Relaxed crystal structures

UO2(OH) (Cm), relaxed in r2SCAN+rVV10:
{"group": "Cm", "cell": {"a": 6.435, "b": 4.272, "c": 4.188, "beta": 97.62}, "sites": [["U", "2a", 0, 0, 0], ["O", "2a", 0.0113, 0, 0.503], ["O", "2a", 0.3557, 0, 0.1619], ["O", "2a", 0.6795, 0, 0.8932], ["H", "2a", 0.3948, 0, 0.3932]]}

UO2(OH)2 (R-3m), relaxed in r2SCAN+rVV10:
{"group": "R-3m", "cell": {"a": 4.154, "c": 15.376}, "sites": [["U", "3a", 0, 0, 0], ["O", "6c", 0, 0, 0.1164], ["O", "6c", 0, 0, 0.2987], ["H", "6c", 0, 0, 0.235]]}

U3O7(OH)4 (P1), relaxed in r2SCAN+rVV10:
{"group": "P1", "cell": {"a": 7.315, "b": 7.237, "c": 5.418, "alpha": 101.51, "beta": 65.26, "gamma": 119.61}, "sites": [["U", "1a", 0.378, 0.016, 0], ["U", "1a", 0.981, 0.3613, -0.0094], ["U", "1a", 0.6485, 0.6378, -0.0129], ["O", "1a", 0.2715, 0.0313, 0.3595], ["O", "1a", 0.863, 0.3727, 0.3491], ["O", "1a", 0.5217, 0.6029, 0.3439], ["O", "1a", 0.4804, -0.032, 0.6426], ["O", "1a", 0.0987, 0.3377, 0.631], ["O", "1a", 0.7964, 0.7125, 0.6362], ["O", "1a", 0.7006, 0.9997, 0.0797], ["O", "1a", 0.9852, 0.7412, 0.0577], ["O", "1a", 0.2352, 0.2616, 0.0487], ["O", "1a", 0.6783, 0.3392, 0.9492], ["O", "1a", 0.3087, 0.6666, 0.0718], ["H", "1a", 0.6332, 0.9976, 0.2798], ["H", "1a", 0.9211, 0.7328, 0.2574], ["H", "1a", 0.1856, 0.274, 0.2471], ["H", "1a", 0.2444, 0.6545, 0.2686]]}

UO2(OH)2·H2O (Cc), relaxed in r2SCAN+rVV10:
{"group": "Cc", "cell": {"a": 13.587, "b": 5.307, "c": 6.441, "beta": 102.07}, "sites": [["U", "4a", 0, 0.7497, 0], ["O", "4a", 0.1266, 0.6344, 0.0834], ["O", "4a", 0.8735, 0.8644, 0.9151], ["O", "4a", 0.0509, 0.0989, 0.2088], ["O", "4a", 0.9484, 0.599, 0.294], ["H", "4a", 0.1211, 1.1391, 0.2044], ["H", "4a", 0.875, 0.6194, 0.2701], ["O", "4a", 0.2434, 0.8881, 0.6537], ["H", "4a", 0.2366, 0.0519, 0.5852], ["H", "4a", 0.2505, 0.7658, 0.5455]]}

UO2(OH)2·H2O (Ima2), relaxed in r2SCAN+rVV10:
{"group": "Ima2", "cell": {"a": 13.973, "b": 6.844, "c": 4.281}, "sites": [["U", "4a", 0, 0, 0], ["O", "4b", 0.25, 0.1304, 0.4408], ["O", "8c", 0.0476, 0.1535, 0.5015], ["O", "8c", 0.1213, 0.5818, 0.4999], ["H", "4b", 0.25, 0.1987, 0.2401], ["H", "4b", 0.25, 0.5082, 0.8944], ["H", "8c", 0.1174, 0.149, 0.4992]]}

UO2(OH)2·H2O (Ama2), relaxed in r2SCAN+rVV10:
{"group": "Ama2", "cell": {"a": 6.323, "b": 14.441, "c": 5.674}, "sites": [["U", "4b", 0.25, 0.2445, 0], ["O", "4b", 0.25, 0.1341, 0.1451], ["O", "4b", 0.25, 0.3514, 0.8382], ["O", "4b", 0.25, 0.4527, 0.4378], ["O", "8c", 0.0147, 0.3103, 0.2655], ["H", "4b", 0.25, 0.0185, 0.9717], ["H", "4b", 0.25, 0.4241, 0.5942], ["H", "8c", 0.0625, 0.3732, 0.305]]}

UO2(OH) (Pna21), relaxed in r2SCAN+rVV10:
{"group": "Pna2_1", "cell": {"a": 6.085, "b": 5.532, "c": 7.885}, "sites": [["U", "4a", -0.0035, 0.9849, 0], ["O", "4a", 0.9749, 0.8813, 0.2531], ["O", "4a", 0.3014, 0.1853, 0.087], ["O", "4a", 0.7022, 0.8092, 0.9265], ["H", "4a", 0.3127, 0.1712, 0.2129]]}

UNbO4(OH)2 (Pc), relaxed in r2SCAN+rVV10:
{"group": "Pn", "cell": {"a": 5.439, "b": 5.82, "c": 7.617, "beta": 87.07}, "sites": [["U", "2a", 0.985, 0.743, 0], ["Nb", "2a", 0.525, 0.2377, 0.99], ["O", "2a", 0.8785, 0.7251, 0.2626], ["O", "2a", 0.5946, 0.2282, 0.242], ["O", "2a", 0.1877, 0.0629, 0.0752], ["O", "2a", 0.3131, 0.5358, 0.0731], ["O", "2a", 0.7941, 0.4303, 0.9289], ["O", "2a", 0.6675, 0.9517, 0.9343], ["H", "2a", 0.157, 0.0866, 0.2023], ["H", "2a", 0.332, 0.5597, 0.2]]}

UNbO4(OH)2 (P21), relaxed in r2SCAN+rVV10:
{"group": "P2_1", "cell": {"a": 5.439, "b": 5.821, "c": 7.607, "beta": 87.13}, "sites": [["U", "2a", 0.7527, 0.745, 0.7503], ["Nb", "2a", 0.2603, 0.2822, 0.7495], ["O", "2a", 0.6434, 0.7157, 0.0108], ["O", "2a", 0.86, 0.7633, 0.4891], ["O", "2a", 0.9447, 0.067, 0.8264], ["O", "2a", 0.5526, 0.4372, 0.6797], ["O", "2a", 0.4222, 0.9549, 0.6786], ["O", "2a", 0.0718, 0.5407, 0.817], ["H", "2a", 0.9202, 0.079, 0.9555], ["H", "2a", 0.3995, 0.9298, 0.5524]]}

UNbO4(OH)2 (Cm), relaxed in r2SCAN+rVV10:
{"group": "Cm", "cell": {"a": 9.209, "b": 5.946, "c": 5.578, "beta": 124.2}, "sites": [["U", "2a", 0, 0, 0], ["Nb", "2a", 0.4903, 0, 0.5287], ["O", "2a", 0.2625, 0, 0.1558], ["O", "2a", 0.7412, 0, 0.8505], ["O", "4b", 0.0762, 0.2641, 0.3388], ["O", "4b", 0.43, 0.2412, 0.6748], ["H", "4b", 0.206, 0.2634, 0.4623]]}

UNbO4(OH)2 (P21/c), relaxed in r2SCAN+rVV10:
{"group": "P2_1/n", "cell": {"a": 5.245, "b": 5.841, "c": 7.592, "beta": 86.15}, "sites": [["U", "2a", 0, 0, 0], ["Nb", "2d", 0, 0, 0.5], ["O", "4e", 0.8758, 0.9857, 0.2642], ["O", "4e", 0.1908, 0.3183, 0.0951], ["O", "4e", 0.317, 0.7883, 0.0667], ["H", "4e", 0.1706, 0.3188, 0.2292]]}
